Relaxed surfaces of RbLiZn3O4 (Cm)

Miller indices refer to the conventional cell with roughly a = 11.7 Å, b = 3.4 Å, c = 8.2 Å, beta = 134.5°. A slab's termination, or an adsorbate's site, needn't be the most stable one. Unless it was free, the lattice is the bulk crystal's, which may come from another functional.

A (20-1) slab (6 Li, 24 O, 6 Rb and 18 Zn atoms), relaxed in r2SCAN with the first 28 atoms held:
54
Lattice="6.0568 0 0 1.8804 6.4823 0 0 0 33.2446" pbc="T T F"
Zn 3.457 2.511 12.523
Zn 4.398 5.752 12.523
O 4.009 0.594 12.648
O 4.95 3.835 12.648
Rb 0.523 1.605 13.732
Rb 1.463 4.846 13.732
O 3.096 2.616 14.594
O 4.036 5.857 14.594
Zn 3.527 0.734 14.841
Zn 4.467 3.975 14.841
O 5.09 0.28 15.872
O 6.03 3.522 15.872
Li 2.106 2.903 16.275
Li 3.047 6.144 16.275
Zn 5.722 1.854 16.886
Zn 6.662 5.095 16.886
O 1.55 1.307 17.209
O 2.49 4.549 17.209
Zn 3.049 0.873 18.305
Zn 3.989 4.114 18.305
O 4.541 2.197 18.43
O 5.481 5.438 18.43
Rb 1.054 3.208 19.513
Rb 1.994 6.449 19.513
O 2.687 0.977 20.375
O 3.627 4.219 20.375
Zn 4.058 2.337 20.622
Zn 4.999 5.578 20.622
Rb 1.991 6.461 7.968
O 2.618 0.953 8.952
O 3.526 4.286 8.99
Zn 3.706 2.449 9.275
Zn 4.776 5.622 9.378
O 5.438 1.912 10.075
O 6.483 5.17 10.129
Li 1.503 1.343 10.483
Li 2.387 4.554 10.501
Zn 6.11 3.471 11.016
Zn 5.183 0.28 11.097
O 1.927 2.938 11.491
O 2.884 6.208 11.476
O 6.553 5.141 21.699
O 5.529 1.897 21.81
Li 1.709 1.245 22.03
Li 2.658 4.515 22.075
Zn 6.345 3.48 22.709
Zn 5.375 0.146 22.765
O 2.119 2.864 22.959
O 3.089 6.169 23.039
Zn 3.792 2.43 23.689
Zn 4.723 5.638 23.847
O 4.102 0.585 24.224
O 5.078 3.779 24.192
Rb 0.667 1.615 25.249

A (010) slab (7 Li, 28 O, 7 Rb and 21 Zn atoms), relaxed in r2SCAN:
63
Lattice="8.1564 0 0 0.0499 8.2466 0 0 0 26.0243" pbc="T T F"
Rb 0.133 8.22 7.699
O 1.654 5.145 7.931
Li 4.994 1.898 7.962
O 3.112 2.012 7.983
O 6.318 3.307 7.967
O 4.95 6.397 8.035
Zn 1.765 3.308 8.101
Zn 3.106 6.294 8.128
Zn 6.418 5.113 8.182
O 5.804 0.97 9.573
Zn 2.707 1.07 9.587
O 0.807 2.32 9.603
Zn 7.027 2.546 9.591
Li 0.984 5.686 9.634
O 7.27 6.143 9.614
O 2.327 7.435 9.583
Zn 5.548 7.358 9.646
Rb 4.159 4 9.811
Rb 0.02 0.031 11.292
Li 5.107 1.468 11.316
O 3.172 1.891 11.324
Zn 1.439 3.122 11.318
O 6.433 3.395 11.324
O 1.774 5.01 11.304
Zn 6.818 5.283 11.324
O 4.886 6.459 11.33
Zn 2.92 6.644 11.313
O 5.846 0.923 13.012
Zn 2.687 1.082 13.012
O 0.797 2.297 13.012
Zn 6.993 2.552 13.012
Rb 4.112 4.111 13.012
Li 1.064 5.64 13.012
O 7.302 6.119 13.012
Zn 5.557 7.291 13.012
O 2.301 7.445 13.012
Rb 0.02 0.031 14.732
Li 5.107 1.468 14.708
O 3.172 1.891 14.701
Zn 1.439 3.122 14.706
O 6.433 3.395 14.7
O 1.774 5.01 14.72
Zn 6.818 5.283 14.7
O 4.886 6.459 14.694
Zn 2.92 6.644 14.711
Rb 4.159 4 16.213
Zn 2.707 1.07 16.438
O 0.807 2.32 16.421
Zn 7.027 2.546 16.433
Li 0.984 5.686 16.39
O 7.27 6.143 16.411
O 2.327 7.435 16.441
Zn 5.548 7.358 16.378
O 5.804 0.97 16.451
Zn 6.418 5.113 17.842
Zn 1.765 3.308 17.923
Zn 3.106 6.294 17.897
O 3.112 2.012 18.041
O 4.95 6.397 17.989
Li 4.994 1.898 18.062
O 6.318 3.307 18.057
O 1.654 5.145 18.094
Rb 0.133 8.22 18.325

A (20-1) slab (3 Li, 12 O, 3 Rb and 9 Zn atoms), relaxed in r2SCAN with the first 12 atoms held:
27
Lattice="3.3748 0 0 -1.6874 5.817 0 0 0 32.161" pbc="T T F"
Zn 0 2.621 12.523
O 1.687 3.685 12.648
Rb 1.687 0.055 13.732
O 0 2.245 14.594
Zn 1.687 3.183 14.841
O 1.687 4.81 15.872
Li 0 1.214 16.275
Zn 0 4.979 16.886
O 1.687 1.124 17.209
Zn 1.687 2.685 18.305
O 0 3.749 18.43
Rb 0 0.118 19.513
Rb 0 0.035 7.926
O 1.687 2.127 8.898
Zn 0 2.881 9.406
O 0 4.733 10.027
Li 1.687 1.046 10.506
Zn 1.687 4.895 11.103
O 0 1.083 11.351
O 1.688 2.311 20.317
Zn 0 3.207 20.724
O 0 4.865 21.676
Li 1.688 1.191 21.957
O 0 1.23 22.75
Zn 1.689 5.116 22.792
Zn 0 2.805 23.785
O 1.688 3.624 24.008

A (40-3) slab (4 Li, 16 O, 4 Rb and 12 Zn atoms), relaxed in r2SCAN with the first 18 atoms held:
36
Lattice="3.3748 0 0 -1.6874 13.0484 0 0 0 25.0892" pbc="T T F"
Li 0 4.781 10.527
Zn 0 0.696 10.946
O 0 2.611 11.15
O 0 12.793 11.141
O 0 8.008 11.335
Rb 1.687 10.448 11.338
O 1.687 5.114 11.404
Zn 1.687 6.999 11.695
Zn 1.687 3.212 11.984
Li 0 12.615 13.105
Zn 0 8.529 13.524
O 1.687 7.579 13.718
O 0 10.445 13.727
O 1.687 2.793 13.913
Rb 0 5.233 13.915
O 1.687 12.947 13.982
Zn 0 1.784 14.272
Zn 1.687 11.045 14.562
Li 1.687 9.933 8.152
Rb 1.687 2.543 8.532
Zn 1.687 5.907 8.539
O 0 5.029 8.629
O 1.687 7.831 8.631
O 0 0.235 8.857
O 0 10.352 8.866
Zn 0 12.305 9.052
Zn 0 8.406 9.343
Li 1.687 7.601 15.599
Zn 1.687 3.216 16.13
O 0 2.302 16.31
O 0 7.756 16.438
O 1.687 10.567 16.518
Rb 1.687 0.019 16.591
Zn 0 9.629 16.592
O 1.687 5.124 16.653
Zn 0 5.937 16.96

A (10-1) slab (6 Li, 24 O, 6 Rb and 18 Zn atoms), relaxed in r2SCAN with the first 20 atoms held:
54
Lattice="6.7495 0 0 0 8.2467 0 0 0 28.1343" pbc="T T F"
Rb 1.687 4.098 12.028
Rb 5.062 4.098 12.028
O 0 1.779 12.788
O 3.375 1.779 12.788
Li 0 6.708 13.029
Li 3.375 6.708 13.029
Zn 1.687 0.933 13.445
Zn 5.062 0.933 13.445
O 1.687 7.299 13.758
O 5.062 7.299 13.758
O 0 4.842 14.298
O 3.375 4.842 14.298
Zn 0 2.959 14.704
Zn 3.375 2.959 14.704
Zn 1.687 5.673 14.904
Zn 5.062 5.673 14.904
O 1.687 2.116 15.186
O 5.062 2.116 15.186
Rb 0 8.197 16.106
Rb 3.375 8.197 16.106
Rb 0 7.779 7.803
O 1.656 5.831 8.809
O 5.093 5.831 8.809
Li 1.707 2.568 9.245
Li 5.043 2.568 9.245
Zn 3.375 5.085 9.26
Zn 0 5.006 9.375
O 0 3.113 9.724
O 3.375 3.173 9.757
O 1.674 0.705 10.167
O 5.075 0.705 10.167
Zn 1.714 7.009 10.49
Zn 5.036 7.009 10.49
Zn 0 1.436 10.821
Zn 3.375 1.428 10.778
O 0 6.281 11.18
O 3.375 6.268 11.2
Li 1.687 2.938 16.917
Li 5.062 3.035 16.914
O 1.687 5.918 16.916
O 5.062 5.871 16.895
Zn 3.385 5.165 17.625
Zn 6.739 5.165 17.626
O 0.023 3.227 17.805
O 3.352 3.227 17.804
Zn 3.428 1.606 18.739
Zn 6.696 1.606 18.739
O 5.062 0.668 18.888
O 1.687 0.81 18.882
Zn 1.687 7.128 18.992
Zn 5.062 6.957 19.154
O 0.045 6.219 19.368
O 3.33 6.22 19.367
Rb 1.688 4.187 20.293
